Relaxed structures: Fm-3m PbS(100) on F-43m VFeSb(100)

2 cells of PbS(100) on 2 of VFeSb(100), with [010] along [001]; the film is strained by −3.5% and −3.5% in the plane and +1.1% along its normal. The learned potential PET-MAD placed the film on the substrate, for up to three pairs of terminations. DFT then relaxed up to 6 Å on each side of the interface, with the rest of the substrate held and the rest of the film rigid, and the same atoms of each slab alone.

The interface (16 Fe, 16 Pb, 16 S, 16 Sb and 16 V atoms), relaxed in r2SCAN+rVV10:
80
Lattice="4.0576 4.0576 0 -4.0576 4.0576 0 0 0 60.48" pbc="T T F"
Fe -0.001 6.089 7.568
Sb -0.007 0.325 8.492
Sb -0.006 3.736 8.493
V -1.723 6.091 8.87
V 1.704 6.089 8.871
Fe -2.034 4.061 10.11
Fe 2.025 4.059 10.109
V 0 0.003 11.492
V 0 4.06 11.493
Sb -2.029 2.031 11.588
Sb 2.028 2.03 11.589
Fe 0 2.029 12.985
Fe 0 6.086 12.985
Sb 0 0 14.419
V -2.029 2.029 14.419
V 2.029 2.029 14.419
Sb 0 4.058 14.419
Fe -2.029 4.058 15.854
Fe 2.029 4.058 15.854
V 0 0 17.288
Sb -2.029 2.029 17.288
Sb 2.029 2.029 17.288
V 0 4.058 17.288
Fe 0 2.029 18.723
Fe 0 6.086 18.723
Sb 0 0 20.158
V -2.029 2.029 20.158
V 2.029 2.029 20.158
Sb 0 4.058 20.158
Fe -2.029 4.058 21.592
Fe 2.029 4.058 21.592
V 0 0 23.027
Sb -2.029 2.029 23.027
Sb 2.029 2.029 23.027
V 0 4.058 23.027
Fe 0 2.029 24.461
Fe 0 6.086 24.461
V -2.019 2.029 25.894
V 2.025 2.028 25.893
Sb -4.055 4.054 25.893
Sb 0.003 4.061 25.893
Fe -2.026 4.053 27.327
Fe 2.032 4.054 27.327
V 0.007 0.064 28.77
V 0.007 3.986 28.77
Sb -1.891 6.082 28.771
Sb 1.905 6.082 28.772
Fe 0.007 2.024 30.078
S 0.008 8.078 31.148
S 0.008 4.085 31.151
Pb -1.988 2.032 32.009
Pb 2.005 2.033 32.008
S 0.018 2.011 34.935
Pb -2.008 4.042 34.954
Pb 2.046 4.042 34.954
S 0.017 6.071 35.038
Pb 0.018 2.011 37.857
S -2.011 4.04 37.857
S 2.046 4.04 37.857
Pb 0.018 6.068 37.857
S 0.018 2.011 40.862
Pb -2.011 4.04 40.862
Pb 2.046 4.04 40.862
S 0.018 6.068 40.862
Pb 0.018 2.011 43.867
S -2.011 4.04 43.867
S 2.046 4.04 43.867
Pb 0.018 6.068 43.867
S 0.018 2.011 46.873
Pb -2.011 4.04 46.873
Pb 2.046 4.04 46.873
S 0.018 6.068 46.873
Pb 0.021 2.012 49.984
Pb 0.022 6.069 49.984
S -2.006 4.04 50.063
S 2.052 4.04 50.063
S 0.022 2.01 52.786
S 0.021 6.067 52.786
Pb -2.008 4.035 52.896
Pb 2.049 4.035 52.896

The strained slab of Fm-3m PbS(100) alone (16 Pb and 16 S atoms), relaxed in r2SCAN+rVV10:
32
Lattice="4.0576 4.0576 0 -4.0576 4.0576 0 0 0 34.56" pbc="T T F"
Pb 0.027 1.992 6.748
Pb 0.027 6.05 6.749
S -2 4.026 6.867
S 2.057 4.025 6.866
S 0.028 1.995 9.578
S 0.029 6.052 9.578
Pb -2.002 4.024 9.666
Pb 2.056 4.024 9.666
Pb 0.024 1.996 12.773
S -2.005 4.024 12.773
S 2.053 4.024 12.773
Pb 0.024 6.053 12.773
S 0.024 1.996 15.778
Pb -2.005 4.024 15.778
Pb 2.053 4.024 15.778
S 0.024 6.053 15.778
Pb 0.024 1.996 18.784
S -2.005 4.024 18.784
S 2.053 4.024 18.784
Pb 0.024 6.053 18.784
S 0.024 1.996 21.789
Pb -2.005 4.024 21.789
Pb 2.053 4.024 21.789
S 0.024 6.053 21.789
Pb 0.028 1.996 24.9
Pb 0.028 6.054 24.9
S -1.999 4.025 24.979
S 2.058 4.025 24.979
S 0.028 1.995 27.703
S 0.028 6.052 27.703
Pb -2.002 4.019 27.812
Pb 2.056 4.019 27.812
